Relaxed surfaces of La2Se3 (R-3c)

Miller indices refer to the conventional cell with roughly a = 7.5 Å, c = 20.1 Å. A slab's termination, or an adsorbate's site, needn't be the most stable one. Unless it was free, the lattice is the bulk crystal's, which may come from another functional.

A (01-12) slab (12 La and 18 Se atoms), relaxed in r2SCAN:
30
Lattice="7.6263 0 0 0 7.9786 0 0 0 29.8922" pbc="T T F"
Se 4.939 1.533 7.82
Se 6.5 5.522 7.82
La 7.449 2.807 8.411
La 3.991 6.796 8.411
Se 1.569 0.514 9.282
Se 2.244 4.503 9.282
La 3.77 2.247 10.489
La 0.043 6.236 10.489
Se 6.494 3.391 11.096
Se 4.946 7.381 11.096
Se 2.687 1.931 13.289
Se 1.126 5.92 13.289
La 0.013 3.126 13.83
La 3.8 7.116 13.83
Se 6.059 0.861 14.946
Se 5.38 4.851 14.946
La 3.8 2.586 16.062
La 0.013 6.575 16.062
Se 1.126 3.781 16.603
Se 2.687 7.77 16.603
Se 4.946 2.321 18.796
Se 6.494 6.31 18.796
La 0.043 3.465 19.404
La 3.77 7.455 19.404
Se 1.569 1.209 20.61
Se 2.244 5.198 20.61
La 3.991 2.906 21.481
La 7.449 6.895 21.481
Se 4.939 0.19 22.072
Se 6.5 4.179 22.072

A (0001) slab (8 La and 12 Se atoms), relaxed in r2SCAN with the first 8 atoms held:
20
Lattice="7.6263 0 0 -3.8131 6.6046 0 0 0 28.1324" pbc="T T F"
Se -1.12 2.463 12.403
Se 2.241 4.403 12.403
Se -1.12 6.344 12.403
La 0 0 13.659
La 0 4.403 14.474
Se 5.386 0 15.73
Se 1.12 1.941 15.73
Se -2.693 4.664 15.73
Se 4.961 0.181 9.038
Se 1.489 2.218 9.038
Se 4.989 4.206 9.038
La 0 0 9.946
La 0 4.403 10.239
La 3.813 2.202 10.836
La 3.813 2.202 17.297
La 0 0 17.894
La 0 4.403 18.187
Se 2.637 0.197 19.094
Se 6.137 2.185 19.094
Se 2.665 4.222 19.094

A (10-14) slab (12 La and 18 Se atoms), relaxed in r2SCAN:
30
Lattice="7.6263 0 0 0 11.0372 0 0 0 27.5846" pbc="T T F"
Se 4.713 1.507 8.39
Se 0.873 4.41 8.914
Se 6.937 9.657 9.089
La 7.372 1.655 9.467
La 3.559 3.698 9.996
La 7.481 6.978 10.046
La 4.179 9.956 10.104
Se 4.592 6.745 10.308
Se 2.283 1.089 10.971
Se 5.959 2.812 11.773
Se 1.576 8.442 11.869
Se 2.632 4.33 12.819
Se 5.013 9.886 12.989
La 3.756 7.029 13.277
La 3.781 1.589 13.518
La 0.032 3.68 14.067
La 0.057 9.278 14.308
Se 6.427 6.421 14.596
Se 1.181 0.939 14.766
Se 2.237 7.865 15.716
Se 5.481 2.457 15.812
Se 1.53 4.181 16.614
Se 6.847 9.562 17.277
La 7.261 6.35 17.481
La 3.959 9.328 17.538
La 0.254 1.572 17.588
La 4.067 3.615 18.117
Se 4.502 6.65 18.495
Se 2.94 0.859 18.671
Se 6.727 3.763 19.194

A (01-15) slab (12 La and 18 Se atoms), relaxed in r2SCAN with the first 12 atoms held:
30
Lattice="7.6263 0 0 3.8131 12.8623 0 0 0 26.1891" pbc="T T F"
Se 2.693 3.753 11.237
Se 4.934 9.689 11.536
Se 6.054 2.092 12.24
La 7.626 4.626 12.176
La 3.813 12.421 12.304
Se 8.747 7.358 12.945
Se 2.693 0.432 13.244
Se 5.386 5.697 13.949
La 3.813 8.231 13.885
La 3.813 3.164 14.013
Se 10.319 10.963 14.653
Se 8.747 4.037 14.953
Se 6.448 9.796 7.801
Se 2.475 7.903 8.728
La 3.959 10.481 8.776
Se 1.028 0.34 9.647
Se 6.511 5.982 9.858
La 7.634 8.803 10.118
La 3.656 0.908 10.545
Se 9.172 11.408 10.556
La 3.858 6.428 10.656
La 7.582 1.362 15.533
La 7.783 6.881 15.644
Se 6.081 9.244 15.633
La 7.619 11.848 16.071
Se 4.929 1.807 16.331
Se 2.785 7.45 16.542
La 3.668 10.17 17.413
Se 5.151 12.749 17.461
Se 8.805 10.856 18.388

A (10-14) slab (12 La and 18 Se atoms), relaxed in r2SCAN:
30
Lattice="7.6263 0 0 0 11.0372 0 0 0 26.9077" pbc="T T F"
Se 0.854 2.019 8.033
Se 6.772 7.538 8.033
La 7.341 4.714 8.086
La 0.286 10.233 8.086
Se 5.277 3.515 9.521
Se 2.349 9.034 9.521
Se 1.153 5.043 10.56
Se 6.473 10.561 10.56
La 7.59 2.251 11.058
La 0.036 7.769 11.058
La 3.834 4.511 11.825
La 3.793 10.03 11.825
Se 2.642 1.711 12.271
Se 4.984 7.23 12.271
Se 6.099 3.257 13.454
Se 1.527 8.776 13.454
Se 2.642 4.804 14.636
Se 4.984 10.322 14.636
La 3.834 2.004 15.082
La 3.793 7.523 15.082
La 7.59 4.264 15.849
La 0.036 9.783 15.849
Se 1.153 1.472 16.348
Se 6.473 6.991 16.348
Se 5.277 3 17.386
Se 2.349 8.518 17.386
La 7.341 1.801 18.822
La 0.286 7.319 18.822
Se 0.854 4.495 18.875
Se 6.772 10.014 18.875

A (01-12) slab (16 La and 24 Se atoms), relaxed in r2SCAN with the first 12 atoms held:
40
Lattice="7.6263 0 0 0 7.9786 0 0 0 35.4" pbc="T T F"
Se 6.054 0.861 14.946
Se 5.386 4.851 14.946
La 3.813 2.588 16.089
La 0 6.578 16.089
Se 1.12 3.78 16.564
Se 2.693 7.769 16.564
Se 4.934 2.277 18.836
Se 6.506 6.266 18.836
La 0 3.468 19.311
La 3.813 7.458 19.311
Se 1.572 1.206 20.454
Se 2.241 5.195 20.454
Se 4.935 1.543 7.808
Se 6.504 5.533 7.808
La 7.447 2.815 8.398
La 3.992 6.804 8.398
Se 1.569 0.523 9.274
Se 2.245 4.512 9.274
La 3.766 2.254 10.482
La 0.047 6.244 10.482
Se 6.488 3.405 11.079
Se 4.952 7.395 11.079
Se 2.702 1.945 13.289
Se 1.111 5.934 13.289
La 0.014 3.126 13.807
La 3.799 7.115 13.807
La 3.828 2.931 21.593
La 7.612 6.92 21.593
Se 4.924 0.123 22.111
Se 6.515 4.112 22.111
Se 2.674 2.651 24.321
Se 1.139 6.641 24.321
La 7.579 3.802 24.918
La 3.86 7.792 24.918
Se 6.058 1.545 26.126
Se 5.382 5.534 26.126
La 3.634 3.242 27.002
La 0.179 7.231 27.002
Se 2.691 0.524 27.592
Se 1.122 4.513 27.592
